Relaxed structures: Fm-3m Au(100) on P-3m1 SrMg2Sb2(10-11)

15 cells of Au(100) on 3 of SrMg2Sb2(10-11), with [021] along [2-1-1-3]; the film is strained by +2.6% and −4.1% in the plane and +1.3% along its normal. The learned potential PET-MAD placed the film on the substrate, for up to three pairs of terminations. DFT then relaxed up to 6 Å on each side of the interface, with the rest of the substrate held and the rest of the film rigid, and the same atoms of each slab alone.

The interface (Au90Mg42Sb42Sr21), relaxed in r2SCAN+rVV10:
195
Lattice="2.3568 8.8251 0 -14.1408 0 0 0 0 50.4" pbc="T T F"
Mg -9.428 2.51 7.421
Mg -4.714 2.51 7.421
Mg 0 2.51 7.421
Sb -11.784 3.942 7.779
Sb -7.07 3.942 7.779
Sb -2.357 3.942 7.779
Sr -9.427 6.354 8.138
Sr -4.714 6.354 8.138
Sr 0 6.354 8.138
Sb -11.784 8.712 8.297
Sb -7.071 8.712 8.297
Sb -2.357 8.712 8.297
Mg -11.784 1.259 9.183
Mg -7.07 1.259 9.183
Mg -2.356 1.259 9.183
Mg -11.781 4.345 10.631
Mg -7.068 4.345 10.631
Mg -2.354 4.345 10.631
Sb -9.427 5.801 11.425
Sb -4.714 5.801 11.425
Sb 0 5.801 11.425
Sr -11.784 8.229 11.69
Sr -7.071 8.229 11.69
Sr -2.357 8.229 11.69
Sb -11.784 1.799 11.979
Sb -7.07 1.799 11.979
Sb -2.357 1.799 11.979
Mg -9.427 3.223 12.77
Mg -4.714 3.223 12.77
Mg 0 3.223 12.77
Mg -9.427 6.258 14.256
Mg -4.714 6.258 14.256
Mg 0 6.258 14.256
Sb -11.784 7.683 15.048
Sb -7.07 7.683 15.048
Sb -2.357 7.683 15.048
Sr -11.784 1.272 15.323
Sr -7.07 1.272 15.323
Sr -2.357 1.272 15.323
Sb -9.427 3.687 15.598
Sb -4.714 3.687 15.598
Sb 0 3.687 15.598
Mg -11.784 5.111 16.39
Mg -7.07 5.111 16.39
Mg -2.357 5.111 16.39
Mg -11.784 8.147 17.876
Mg -7.07 8.147 17.876
Mg -2.357 8.147 17.876
Sb -11.784 0.746 18.667
Sb -7.07 0.746 18.667
Sb -2.357 0.746 18.667
Sr -9.427 3.161 18.942
Sr -4.714 3.161 18.942
Sr 0 3.161 18.942
Sb -11.784 5.575 19.217
Sb -7.07 5.575 19.217
Sb -2.357 5.575 19.217
Mg -9.427 7 20.009
Mg -4.714 7 20.009
Mg 0 7 20.009
Mg -11.784 1.21 21.495
Mg -7.07 1.21 21.495
Mg -2.357 1.21 21.495
Sb -9.427 2.634 22.286
Sb -4.714 2.634 22.286
Sb 0 2.634 22.286
Sr -11.784 5.049 22.561
Sr -7.07 5.049 22.561
Sr -2.357 5.049 22.561
Sb -9.427 7.463 22.836
Sb -4.714 7.463 22.836
Sb 0 7.463 22.836
Mg -9.427 0.063 23.628
Mg -4.714 0.063 23.628
Mg 0 0.063 23.628
Mg -9.427 3.098 25.114
Mg -4.714 3.098 25.114
Mg 0 3.098 25.114
Sb -11.784 4.522 25.906
Sb -7.07 4.522 25.906
Sb -2.357 4.522 25.906
Sr -9.406 6.914 26.186
Sr -4.726 6.914 26.188
Sr -0.004 6.913 26.182
Sb -9.4 0.494 26.442
Sb -4.742 0.481 26.441
Sb 0.008 0.468 26.426
Mg -11.768 1.892 27.045
Mg -2.368 1.878 27.02
Mg -7.068 1.939 27.205
Mg -11.774 5.13 28.722
Mg -2.371 5.135 28.716
Mg -7.049 5.094 28.777
Sb -9.391 6.515 29.639
Sb -0.007 6.502 29.649
Sb -2.321 2.449 29.732
Sb -4.73 6.529 29.673
Sb -11.811 2.455 29.771
Sr -9.436 0.102 29.851
Sr -4.679 0.094 29.853
Sr -0.003 0.06 29.854
Sb -7.049 2.503 30.03
Mg -0.01 3.807 30.5
Mg -9.58 3.906 30.697
Mg -4.529 3.893 30.708
Au -5.724 5.692 32.356
Au -0.071 5.677 32.42
Au -8.566 5.792 32.356
Au -5.596 2.287 32.509
Au -8.424 2.393 32.522
Au -2.733 2.509 32.454
Au -11.29 2.567 32.478
Au -2.891 5.498 32.495
Au -11.394 5.553 32.516
Au -0.244 8.485 32.55
Au -8.755 8.563 32.631
Au 0.067 2.388 32.711
Au -5.896 8.434 32.726
Au -3.075 8.303 32.761
Au -11.563 8.387 32.813
Au -7.053 4.114 34.378
Au -9.845 4.041 34.486
Au -4.274 3.989 34.494
Au -1.411 4.047 34.544
Au -12.712 4.051 34.587
Au -9.746 1.138 34.701
Au -4.083 1.112 34.664
Au -10.058 6.929 34.728
Au -7.265 6.931 34.671
Au -1.573 6.918 34.701
Au 1.217 6.903 34.729
Au -12.548 1.104 34.771
Au -6.92 1.101 34.753
Au -1.307 1.056 34.761
Au -4.433 6.875 34.753
Au -11.208 2.602 36.736
Au -8.379 2.61 36.701
Au -5.573 2.591 36.716
Au -2.75 2.587 36.719
Au 0.081 2.576 36.734
Au -5.775 5.434 36.731
Au -2.942 5.447 36.732
Au -0.111 5.45 36.748
Au -11.404 5.46 36.748
Au -8.588 5.457 36.72
Au -11.567 8.42 36.78
Au -8.715 8.431 36.765
Au -5.915 8.419 36.766
Au -3.077 8.434 36.759
Au -0.274 8.423 36.776
Au -12.584 1.075 38.827
Au -9.756 1.075 38.827
Au -6.928 1.075 38.827
Au -4.1 1.075 38.827
Au -1.272 1.075 38.827
Au -12.741 4.017 38.827
Au -9.913 4.017 38.827
Au -7.085 4.017 38.827
Au -4.257 4.017 38.827
Au -1.429 4.017 38.827
Au -10.07 6.959 38.827
Au -7.242 6.959 38.827
Au -4.414 6.959 38.827
Au -1.586 6.959 38.827
Au 1.242 6.959 38.827
Au -11.252 2.54 40.924
Au -8.424 2.54 40.924
Au -5.595 2.54 40.924
Au -2.767 2.54 40.924
Au 0.061 2.54 40.924
Au -11.409 5.481 40.924
Au -8.581 5.481 40.924
Au -5.753 5.481 40.924
Au -2.925 5.481 40.924
Au -0.096 5.481 40.924
Au -11.566 8.423 40.924
Au -8.738 8.423 40.924
Au -5.91 8.423 40.924
Au -3.082 8.423 40.924
Au -0.253 8.423 40.924
Au -12.586 1.071 42.998
Au -9.758 1.071 42.998
Au -6.93 1.071 42.998
Au -4.102 1.071 42.998
Au -1.274 1.071 42.998
Au -12.744 4.012 42.998
Au -9.915 4.012 42.998
Au -7.087 4.012 42.998
Au -4.259 4.012 42.998
Au -1.431 4.012 42.998
Au -10.072 6.954 42.998
Au -7.244 6.954 42.998
Au -4.416 6.954 42.998
Au -1.588 6.954 42.998
Au 1.24 6.954 42.998

The strained slab of Fm-3m Au(100) alone (Au90), relaxed in r2SCAN+rVV10:
90
Lattice="2.3568 8.8251 0 -14.1408 0 0 0 0 24" pbc="T T F"
Au -11.24 2.553 6.846
Au -8.412 2.551 6.846
Au -5.583 2.552 6.847
Au -2.755 2.552 6.846
Au 0.073 2.552 6.846
Au -11.395 5.495 6.846
Au -8.566 5.494 6.847
Au -5.738 5.497 6.847
Au -2.91 5.495 6.846
Au -0.082 5.494 6.846
Au -11.553 8.435 6.845
Au -8.725 8.438 6.846
Au -5.897 8.437 6.845
Au -3.068 8.434 6.846
Au -0.24 8.436 6.845
Au -12.579 1.083 8.889
Au -9.751 1.084 8.891
Au -6.922 1.082 8.89
Au -4.095 1.082 8.889
Au -1.266 1.083 8.89
Au -12.735 4.024 8.889
Au -9.907 4.025 8.889
Au -7.079 4.024 8.889
Au -4.25 4.025 8.889
Au -1.422 4.025 8.889
Au -10.063 6.968 8.889
Au -7.235 6.968 8.89
Au -4.407 6.967 8.891
Au -1.578 6.966 8.89
Au 1.249 6.967 8.89
Au -11.249 2.557 10.963
Au -8.42 2.558 10.964
Au -5.592 2.557 10.963
Au -2.764 2.557 10.963
Au 0.064 2.557 10.963
Au -11.404 5.499 10.963
Au -8.576 5.499 10.963
Au -5.748 5.498 10.963
Au -2.92 5.498 10.963
Au -0.092 5.498 10.963
Au -11.562 8.441 10.963
Au -8.734 8.44 10.964
Au -5.906 8.441 10.964
Au -3.077 8.441 10.964
Au -0.249 8.441 10.963
Au -12.586 1.087 13.044
Au -9.758 1.087 13.044
Au -6.93 1.087 13.044
Au -4.102 1.087 13.044
Au -1.274 1.087 13.044
Au -12.743 4.029 13.044
Au -9.915 4.029 13.044
Au -7.087 4.029 13.044
Au -4.259 4.029 13.044
Au -1.431 4.029 13.044
Au -10.072 6.971 13.044
Au -7.244 6.971 13.044
Au -4.416 6.971 13.044
Au -1.588 6.971 13.044
Au 1.24 6.971 13.044
Au -11.254 2.552 15.141
Au -8.426 2.552 15.141
Au -5.597 2.552 15.141
Au -2.769 2.552 15.141
Au 0.059 2.552 15.141
Au -11.411 5.493 15.141
Au -8.583 5.493 15.141
Au -5.755 5.493 15.141
Au -2.926 5.493 15.141
Au -0.098 5.493 15.141
Au -11.568 8.435 15.141
Au -8.74 8.435 15.141
Au -5.912 8.435 15.141
Au -3.084 8.435 15.141
Au -0.255 8.435 15.141
Au -12.588 1.083 17.214
Au -9.76 1.083 17.214
Au -6.932 1.083 17.214
Au -4.104 1.083 17.214
Au -1.276 1.083 17.214
Au -12.746 4.024 17.214
Au -9.917 4.024 17.214
Au -7.089 4.024 17.214
Au -4.261 4.024 17.214
Au -1.433 4.024 17.214
Au -10.075 6.966 17.214
Au -7.246 6.966 17.214
Au -4.418 6.966 17.214
Au -1.59 6.966 17.214
Au 1.238 6.966 17.214
